Relaxed point defects in ZnSiN2 (Pmc21)

Each is one defect in a periodic cell, named by the atoms that it adds and removes. Nearby atoms may have rearranged, and its site needn't be the most stable one. Unless it was free, the lattice is the bulk crystal's, which may come from another functional.

One interstitial Ag atom (AgN32Si16Zn16, charge +1), relaxed in r2SCAN:
65
Lattice="-5.9485 5.4741 5.0346 -5.9485 5.4741 -5.0346 -5.9485 -5.4741 5.0346" pbc="T T T"
N -7.353 4.796 -3.272
Zn -5.901 3.632 -2.488
Si -7.41 6.319 -2.439
Zn -10.187 2.528 -1.049
N -10.402 6.246 -0.723
N -7.401 6.177 -0.721
N -5.939 3.741 -0.455
N -8.938 3.947 -0.511
Zn -5.885 1.786 0.045
Si -7.395 4.623 0.032
Zn -2.964 1.791 0.058
Si -10.389 4.754 0.092
Zn -11.894 7.314 0.063
Zn -8.882 7.303 0.061
Zn -12.036 1.689 0.196
Ag -8.447 1.837 0.375
N -10.372 -0.684 1.774
N -7.422 -0.71 1.779
N -4.437 -0.701 1.79
N -13.351 4.713 1.76
N -10.387 4.79 1.806
N -7.412 4.755 1.768
N -11.864 1.681 2.145
N -5.925 1.654 2.102
N -2.94 1.661 2.093
N -11.875 7.155 2.078
N -8.898 7.153 2.089
Zn -2.864 -1.796 2.364
N -8.901 1.695 2.414
Zn -8.902 -1.84 2.544
Zn -5.962 -1.826 2.46
Si -13.34 6.269 2.533
Si -10.383 0.825 2.632
Si -7.397 0.816 2.631
Si -4.434 0.853 2.578
Zn -14.821 3.604 2.583
Zn -11.858 3.644 2.595
Zn -5.954 3.596 2.571
Zn -8.906 3.674 2.6
Si -10.389 6.337 2.582
Si -7.423 6.305 2.551
N -13.233 6.029 4.204
N -16.424 6.085 4.198
N -10.368 6.149 4.305
N -7.441 6.14 4.28
N -10.406 0.621 4.351
N -7.361 0.623 4.35
N -8.882 -1.748 4.579
N -5.856 -1.731 4.603
N -11.841 3.729 4.635
N -14.844 3.766 4.61
N -5.922 3.766 4.604
N -8.887 3.764 4.653
Zn -8.891 1.771 5.029
Si -10.384 -0.942 5.057
Si -7.405 -0.922 5.08
Zn -11.856 1.794 5.076
Si -16.325 4.603 5.082
Si -13.343 4.573 5.071
Si -10.379 4.604 5.086
Si -7.396 4.599 5.069
N -10.385 -0.838 6.78
N -11.865 1.645 7.108
N -8.926 1.63 7.119
Si -10.415 0.691 7.493

One interstitial Ag atom (AgN32Si16Zn16, charge +3), relaxed in r2SCAN:
65
Lattice="-5.9485 5.4741 5.0346 -5.9485 5.4741 -5.0346 -5.9485 -5.4741 5.0346" pbc="T T T"
N -7.414 4.815 -3.313
Si -7.437 6.375 -2.564
Zn -5.974 3.622 -2.545
N -10.389 6.228 -0.785
N -7.438 6.232 -0.84
N -8.888 3.825 -0.486
N -5.919 3.822 -0.518
Zn -8.903 1.828 -0.063
Si -10.391 4.667 -0.051
Si -7.388 4.682 -0.117
Zn -5.935 1.872 -0.014
Zn -2.951 1.88 -0.011
Zn -11.859 7.33 -0.002
Zn -8.921 7.334 -0.003
N -7.26 4.964 1.63
N -10.42 -0.82 1.684
N -7.403 -0.701 1.709
N -13.425 4.818 1.701
N -10.411 4.817 1.707
N -4.467 -0.628 1.792
N -8.956 1.528 1.98
N -11.855 1.698 2.012
N -5.955 1.732 2.02
N -2.966 1.741 2.012
N -11.881 7.159 2.031
N -8.897 7.187 2.032
Ag -8.619 3.606 2.204
Zn -11.974 3.715 2.332
Si -10.435 0.699 2.415
Zn -8.888 -1.822 2.497
Zn -5.919 -1.774 2.537
Zn -2.96 -1.771 2.493
Si -7.405 0.84 2.495
Si -4.452 0.935 2.527
Zn -5.938 3.679 2.492
Si -13.354 6.35 2.544
Si -10.38 6.373 2.529
Si -7.404 6.44 2.551
Zn -10.293 2.714 3.693
N -10.412 0.737 4.198
N -7.394 0.713 4.226
N -16.348 6.168 4.254
N -13.342 6.178 4.256
N -10.382 6.226 4.256
N -7.43 6.19 4.251
N -8.911 -1.648 4.527
N -14.842 3.796 4.52
N -11.83 3.803 4.547
N -5.955 3.794 4.51
N -5.929 -1.666 4.565
N -8.944 3.793 4.706
Zn -5.921 -3.632 5.004
Si -10.391 -0.822 4.996
Si -7.425 -0.837 4.994
Si -16.348 4.592 4.982
Si -13.369 4.627 5.003
Si -7.416 4.64 5.027
Si -10.391 4.751 5.119
Zn -12.034 1.789 5.158
Zn -8.697 1.771 5.202
N -10.412 -0.648 6.743
N -8.895 1.719 7.14
N -11.856 1.77 7.119
Zn -8.931 -1.8 7.53
Si -10.391 0.896 7.575

One interstitial Ag atom (AgN32Si16Zn16, charge -1), loosely relaxed in r2SCAN:
65
Lattice="-5.9485 5.4741 5.0346 -5.9485 5.4741 -5.0346 -5.9485 -5.4741 5.0346" pbc="T T T"
N -7.42 4.867 -3.333
Zn -5.993 3.585 -2.53
Si -7.446 6.328 -2.457
Zn -7.898 2.835 -1.316
N -10.421 6.14 -0.732
N -7.429 6.197 -0.716
N -5.979 3.756 -0.343
N -8.906 3.929 -0.158
Zn -11.91 7.254 0.028
Zn -5.994 1.746 0.079
Zn -11.851 1.787 0.072
Zn -2.988 1.796 0.09
Si -10.429 4.62 0.109
Zn -8.952 7.254 0.063
Si -7.41 4.719 0.174
Ag -9.113 1.631 0.303
N -4.512 -0.693 1.747
N -7.452 -0.759 1.797
N -10.44 -0.734 1.776
N -13.386 4.742 1.791
N -10.435 4.74 1.849
Zn -3.03 -1.95 1.918
N -7.396 4.803 1.89
N -11.811 7.088 1.993
N -5.971 1.626 2.11
N -11.897 1.678 2.122
N -2.996 1.678 2.121
N -8.92 7.145 2.094
N -8.928 1.647 2.417
Zn -8.92 3.639 2.533
Si -13.386 6.364 2.534
Zn -8.955 -1.851 2.575
Zn -5.931 -1.855 2.597
Si -10.449 0.793 2.618
Si -7.433 0.774 2.616
Si -4.466 0.821 2.585
Zn -14.858 3.642 2.594
Zn -11.926 3.634 2.589
Zn -5.969 3.569 2.587
Si -10.398 6.301 2.563
Si -7.435 6.36 2.602
N -16.499 6.003 4.186
N -13.312 5.999 4.247
N -10.483 0.582 4.328
N -7.393 0.6 4.329
N -10.413 6.179 4.298
N -7.45 6.216 4.309
N -8.923 -1.741 4.613
N -5.93 -1.735 4.632
N -14.896 3.716 4.632
N -11.89 3.72 4.623
N -5.997 3.72 4.611
N -8.934 3.795 4.641
Zn -8.943 1.721 4.91
Si -10.455 4.632 5.045
Si -7.423 4.661 5.044
Si -10.417 -0.942 5.113
Si -7.431 -0.921 5.116
Zn -11.871 1.799 5.095
Si -16.395 4.548 5.068
Si -13.398 4.534 5.096
N -10.448 -0.838 6.827
N -9.058 1.483 6.896
N -11.916 1.678 7.109
Si -10.473 0.739 7.53

One interstitial Ag atom (AgN32Si16Zn16, atomic moments summing to 0.7 μB), relaxed in r2SCAN:
65
Lattice="-5.9485 5.4741 5.0346 -5.9485 5.4741 -5.0346 -5.9485 -5.4741 5.0346" pbc="T T T"
N -7.442 4.83 -3.298
Zn -5.979 3.605 -2.561
Si -7.447 6.332 -2.466
Zn -7.658 2.577 -1.133
N -10.432 6.164 -0.729
N -7.424 6.228 -0.729
N -5.987 3.752 -0.374
N -8.913 3.954 -0.438
Zn -11.922 7.26 0.025
Zn -11.926 1.78 0.051
Zn -2.977 1.785 0.062
Si -10.436 4.618 0.052
Si -7.433 4.732 0.099
Zn -8.95 7.28 0.054
Zn -5.841 1.7 0.157
Ag -9.331 1.815 0.34
N -10.434 -0.735 1.782
N -7.458 -0.722 1.781
N -4.508 -0.699 1.764
N -13.391 4.658 1.759
N -10.414 4.727 1.789
N -7.439 4.782 1.817
N -11.86 7.067 2.014
N -5.97 1.648 2.129
N -11.899 1.663 2.106
N -2.999 1.669 2.098
N -8.927 7.139 2.082
Zn -3.02 -1.833 2.325
N -8.93 1.66 2.401
Si -13.367 6.215 2.47
Si -10.397 6.281 2.546
Zn -8.945 -1.855 2.553
Zn -5.961 -1.857 2.557
Si -10.44 0.795 2.626
Si -7.446 0.796 2.623
Si -4.47 0.828 2.588
Zn -14.895 3.612 2.591
Zn -11.886 3.603 2.58
Zn -8.92 3.643 2.58
Zn -5.977 3.612 2.582
Si -7.443 6.332 2.578
N -16.5 6.014 4.202
N -13.314 6.061 4.214
N -10.466 0.609 4.344
N -7.421 0.607 4.34
N -10.393 6.136 4.282
N -7.462 6.165 4.293
N -8.939 -1.751 4.589
N -5.944 -1.737 4.591
N -14.89 3.747 4.62
N -11.903 3.749 4.614
N -5.997 3.721 4.618
N -8.939 3.764 4.634
Zn -8.94 1.76 5.008
Si -10.417 -0.928 5.099
Si -7.443 -0.942 5.073
Zn -11.877 1.82 5.094
Si -16.395 4.558 5.073
Si -13.404 4.582 5.084
Si -10.43 4.594 5.067
Si -7.45 4.617 5.065
N -10.433 -0.794 6.813
N -8.969 1.565 7.039
N -11.912 1.668 7.108
Si -10.451 0.767 7.557

One interstitial Ag atom (AgN84Si42Zn42, charge +2, atomic moments summing to 0.8 μB), relaxed in r2SCAN:
169
Lattice="2.9743 -10.9482 5.0346 -5.9485 5.4741 10.0692 -5.9485 -10.9482 -5.0346" pbc="T T T"
N -5.96 -9.275 -2.973
Si -4.46 -15.567 -2.49
Zn -5.958 -12.776 -2.487
Si -4.468 -10.106 -2.505
N -4.462 -15.722 -0.755
N -4.464 -10.238 -0.771
N -1.466 -4.803 -0.76
N -7.439 -10.242 -0.749
N -2.996 -18.128 -0.471
N -5.959 -12.635 -0.454
N -2.977 -12.631 -0.444
N -5.955 -7.157 -0.443
N -2.981 -7.163 -0.446
Zn -2.979 -20.077 0.032
Si -4.466 -17.274 0.022
Zn -5.946 -14.592 0.031
Zn -2.968 -14.604 -0.01
Si -4.482 -11.784 -0.006
Zn -5.952 -9.123 0.029
Zn -2.978 -9.128 0.026
Si -1.479 -6.351 0.037
Si -4.466 -6.339 0.042
Zn -2.782 -3.751 0.205
N -1.52 -17.273 1.727
N -4.506 -11.613 1.732
N -1.509 -11.593 1.728
N -4.461 -17.118 1.759
N -7.442 -11.635 1.764
N -7.45 -6.171 1.764
N -4.468 -6.159 1.764
N -1.494 -6.168 1.766
N -1.493 -0.694 1.767
N -2.953 -14.763 2.066
N -5.947 -14.724 2.069
N -8.93 -9.25 2.074
N -5.955 -9.242 2.068
N -2.975 -9.245 2.074
N 0 -9.232 2.072
N -5.957 -3.782 2.11
N -2.971 -3.785 2.136
N -0.004 -3.784 2.07
Ag 0.275 -12.838 2.301
Zn -3.056 -12.718 2.352
Si -1.519 -15.761 2.458
Si -4.482 -15.578 2.543
Zn -5.978 -12.767 2.54
Si -7.441 -10.087 2.547
Si -4.471 -10.07 2.541
Zn -3.029 -18.301 2.559
Si -1.482 -10.064 2.559
Zn -8.937 -7.299 2.552
Zn -5.96 -7.293 2.554
Zn -2.977 -7.289 2.554
Zn 0.001 -7.275 2.552
Si -7.454 -4.633 2.57
Si -4.466 -4.628 2.576
Si -1.471 -4.633 2.58
Zn -2.978 -1.801 2.568
Si -1.495 0.85 2.554
Zn -1.41 -13.746 3.729
N -1.506 -15.73 4.245
N -4.489 -15.734 4.276
N -4.452 -10.256 4.269
N 1.47 -10.261 4.271
N -7.429 -10.245 4.278
N -1.483 -10.22 4.295
N -7.447 -4.788 4.29
N -4.468 -4.779 4.294
N -1.48 -4.779 4.3
N -5.959 -18.111 4.589
N -5.946 -12.64 4.574
N -2.935 -12.642 4.59
N -8.934 -7.171 4.585
N -5.953 -7.17 4.586
N -2.98 -7.16 4.586
N -0.003 -7.162 4.587
N -5.945 -1.69 4.589
N -2.98 -1.679 4.594
N -0.047 -12.657 4.752
Si -4.479 -17.287 5.067
Zn -5.984 -14.592 5.062
Si -7.436 -11.792 5.056
Si -4.473 -11.796 5.051
Si 1.487 -11.801 5.073
Zn -8.918 -9.128 5.064
Zn -5.95 -9.125 5.068
Zn -2.991 -9.104 5.075
Zn 0.012 -9.101 5.086
Si -10.417 -6.332 5.061
Si -7.444 -6.338 5.065
Si -4.469 -6.329 5.065
Si -1.489 -6.329 5.07
Zn -8.931 -3.657 5.056
Zn -5.96 -3.649 5.054
Zn -2.973 -3.642 5.056
Si -4.465 -0.843 5.073
Si -1.495 -0.843 5.067
Zn -2.975 1.829 5.077
Zn -3.136 -14.674 5.195
Si -1.492 -11.695 5.167
N -7.456 -17.113 6.794
N -7.426 -11.642 6.786
N -4.452 -11.647 6.777
N -10.42 -6.184 6.793
N -7.439 -6.183 6.797
N -4.462 -6.166 6.792
N -1.484 -6.17 6.8
N -7.431 -0.749 6.793
N -4.467 -0.699 6.805
N -1.512 -11.608 6.868
N -5.949 -14.737 7.1
N -8.92 -9.259 7.105
N -5.947 -9.259 7.108
N -2.981 -9.242 7.112
N -0.004 -9.248 7.117
N -8.929 -3.803 7.086
N -5.956 -3.786 7.078
N -2.968 -3.771 7.086
N -5.967 1.677 7.099
Si -4.461 -4.602 7.54
Si -7.439 -15.555 7.588
Zn -5.943 -12.773 7.562
Zn -2.988 -12.764 7.61
Zn -8.92 -12.734 7.569
Si -7.434 -10.099 7.575
Si -4.46 -10.098 7.576
Si -1.496 -10.055 7.624
Zn -8.929 -7.302 7.57
Zn -5.944 -7.299 7.554
Zn -2.975 -7.289 7.562
Zn -0.005 -7.293 7.583
Si -7.438 -4.625 7.558
Si -1.493 -4.617 7.571
Zn -8.903 -1.876 7.584
Zn -5.935 -1.845 7.582
Zn -2.975 -1.819 7.583
Si -7.428 0.789 7.573
Si -4.462 0.849 7.579
N -7.45 -15.731 9.314
N -7.441 -10.279 9.31
N -4.462 -10.264 9.309
N -1.494 -10.228 9.345
N -7.434 -4.756 9.293
N -1.501 -4.768 9.307
N -4.46 -4.73 9.265
N -4.459 0.697 9.311
N -5.944 -12.655 9.596
N -2.97 -7.16 9.596
N -5.932 -7.144 9.611
N -5.945 -1.698 9.621
N -2.971 -1.684 9.62
N -5.964 3.776 9.612
Zn -5.952 -9.137 10.047
Si -4.429 -6.275 10.002
Si -7.445 -11.852 10.055
Si -4.463 -11.817 10.09
Zn -2.992 -9.116 10.096
Si -7.433 -6.3 10.06
Si -1.493 -6.319 10.085
Zn -5.95 -3.646 10.091
Zn -2.98 -3.634 10.1
Si -4.46 -0.851 10.094
Zn -5.917 1.82 10.098
N -4.308 -6.002 11.727
N -4.466 -0.688 11.825
N -5.996 -9.463 12.092
N -2.951 -3.728 12.148
Zn -2.971 -7.309 12.612
Si -4.443 -4.526 12.627
